Relaxed structures: Pna21 BiInO3(100) on I4/mcm SrS2(112)

1 cell of BiInO3(100) on 1 of SrS2(112), with [010] along [11-1]; the film is strained by +3.7% and +2.5% in the plane and −2.6% along its normal. The learned potential PET-MAD placed the film on the substrate, for up to three pairs of terminations. DFT then relaxed up to 6 Å on each side of the interface, with the rest of the substrate held and the rest of the film rigid, and the same atoms of each slab alone.

The interface (14 Bi, 14 In, 42 O, 28 S and 14 Sr atoms), relaxed in r2SCAN+rVV10:
112
Lattice="5.7617 0 0 0 8.6307 0 0 0 53.76" pbc="T T F"
S 4.644 6.473 7.265
S 3.701 1.102 7.989
S 3.706 3.219 7.989
Sr 0.785 4.351 8.083
Sr 0.781 8.599 8.084
S 3.04 6.478 8.63
S 1.259 2.158 10.162
Sr 3.385 0.006 10.845
Sr 3.382 4.313 10.844
S 0.512 5.419 10.868
S 0.517 7.526 10.868
S 5.45 2.159 11.575
S 3.808 6.473 13.023
Sr 0.14 0 13.719
S 3.021 1.106 13.719
S 3.021 3.209 13.719
Sr 0.14 4.315 13.719
S 2.234 6.473 14.416
S 0.576 2.158 15.882
Sr 2.67 0 16.578
Sr 2.67 4.315 16.578
S 5.551 5.422 16.578
S 5.551 7.524 16.578
S 4.763 2.158 17.275
S 3.106 6.473 18.741
Sr 5.199 0 19.438
S 2.319 1.106 19.438
S 2.319 3.209 19.438
Sr 5.199 4.315 19.438
S 1.531 6.473 20.134
S 5.657 2.13 21.56
Sr 1.967 4.331 22.304
S 4.83 5.412 22.336
S 4.848 7.526 22.263
Sr 1.955 8.61 22.312
S 4.026 2.218 22.896
S 2.441 6.43 24.523
Sr 4.503 0.224 25.018
S 1.728 3.162 25.107
S 1.539 1.076 25.307
Sr 4.611 4.106 25.292
S 0.737 6.529 25.752
O 4.387 1.951 26.703
O 4.024 5.459 27.312
Bi 3.121 7.348 27.709
In 0.109 1.393 28.025
O 0.748 3.52 28.233
In 0.182 5.521 28.198
Bi 2.935 3.08 28.291
O 5.173 7.88 28.379
O 2.069 1.135 28.886
O 1.939 6.38 29.212
O 4.724 1.887 29.764
O 5.006 5.668 30.126
O 2.488 3.543 30.616
Bi 0.03 7.621 30.657
In 3.041 1.314 30.94
In 3.015 5.586 30.945
Bi 0.187 3.182 31.207
O 3.646 7.895 31.216
O 1.125 1.315 31.863
O 1.363 6.336 32.157
O 4.241 2.019 32.589
O 4.014 5.654 32.874
O 0.777 3.591 33.546
Bi 3.1 7.529 33.49
In 0.149 1.331 33.835
In 0.192 5.643 33.819
O 5.325 7.909 34.104
Bi 3.006 3.214 34.165
O 2.089 1.336 34.777
O 1.859 6.333 35.064
O 4.737 2.02 35.496
O 4.969 5.652 35.784
Bi 0.122 7.529 36.4
O 2.443 3.592 36.458
In 3.071 1.329 36.745
In 3.028 5.645 36.727
O 3.659 7.909 37.013
Bi 0.216 3.216 37.072
O 1.129 1.334 37.684
O 1.363 6.336 37.975
O 4.241 2.019 38.407
O 4.014 5.654 38.691
Bi 3.1 7.529 39.308
O 0.777 3.591 39.364
In 0.192 5.643 39.636
In 0.149 1.331 39.653
O 5.325 7.909 39.921
Bi 3.006 3.214 39.982
O 2.089 1.336 40.595
O 1.859 6.333 40.882
O 4.737 2.02 41.314
O 4.99 5.666 41.602
Bi 0.134 7.598 42.17
O 2.464 3.617 42.276
In 3.077 5.702 42.541
In 3.11 1.321 42.622
Bi 0.304 3.301 42.81
O 3.714 7.922 42.855
O 1.079 1.339 43.387
O 1.413 6.421 43.699
O 4.09 2.053 44.454
O 4.054 5.559 44.553
O 0.817 3.693 44.983
In 0.076 1.111 45.285
Bi 3.032 7.334 45.317
In 0.252 5.787 45.359
O 5.227 7.792 45.699
Bi 2.693 3.278 45.92
O 1.697 1.526 46.451
O 1.99 5.788 46.479

The strained slab of Pna21 BiInO3(100) alone (14 Bi, 14 In and 42 O atoms), relaxed in r2SCAN+rVV10:
70
Lattice="5.7617 0 0 0 8.6307 0 0 0 33.6" pbc="T T F"
O 4.086 1.461 7.072
O 4.418 5.86 7.071
Bi 3.404 7.594 7.623
O 0.852 3.469 7.841
In 0.069 1.475 8.19
Bi 3.052 3.013 8.231
In 0.256 5.431 8.25
O 5.269 8.015 8.561
O 2.025 1.249 9.003
O 1.996 6.365 9.095
O 4.667 2.112 9.838
O 5.011 5.655 10.139
O 2.381 3.602 10.681
Bi 0.029 7.608 10.732
In 2.986 5.632 10.915
In 3.018 1.381 11.001
O 3.635 7.923 11.253
Bi 0.206 3.279 11.366
O 1.101 1.351 11.932
O 1.357 6.333 12.222
O 4.236 2.016 12.654
O 4.008 5.65 12.938
O 0.771 3.588 13.611
Bi 3.094 7.525 13.555
In 0.144 1.327 13.9
In 0.186 5.64 13.883
Bi 3 3.211 14.229
O 5.319 7.906 14.168
O 2.083 1.333 14.842
O 1.853 6.329 15.129
O 4.731 2.017 15.561
O 4.963 5.649 15.848
O 2.437 3.589 16.522
Bi 0.117 7.526 16.464
In 3.065 1.325 16.809
In 3.022 5.641 16.791
Bi 0.211 3.213 17.137
O 3.654 7.905 17.077
O 1.123 1.331 17.748
O 1.357 6.333 18.039
O 4.236 2.016 18.472
O 4.008 5.65 18.756
O 0.771 3.588 19.428
Bi 3.094 7.525 19.372
In 0.144 1.327 19.718
In 0.186 5.64 19.701
Bi 3 3.211 20.047
O 5.319 7.906 19.986
O 2.083 1.333 20.659
O 1.853 6.329 20.946
O 4.731 2.017 21.379
O 4.984 5.663 21.667
Bi 0.128 7.594 22.234
O 2.458 3.614 22.34
In 3.071 5.699 22.606
In 3.104 1.318 22.686
Bi 0.298 3.298 22.875
O 3.708 7.918 22.92
O 1.074 1.335 23.452
O 1.408 6.418 23.764
O 4.084 2.05 24.518
O 4.049 5.556 24.617
O 0.811 3.69 25.047
In 0.071 1.108 25.349
In 0.246 5.784 25.424
Bi 3.026 7.331 25.382
O 5.222 7.788 25.763
Bi 2.688 3.274 25.984
O 1.692 1.523 26.516
O 1.985 5.785 26.544
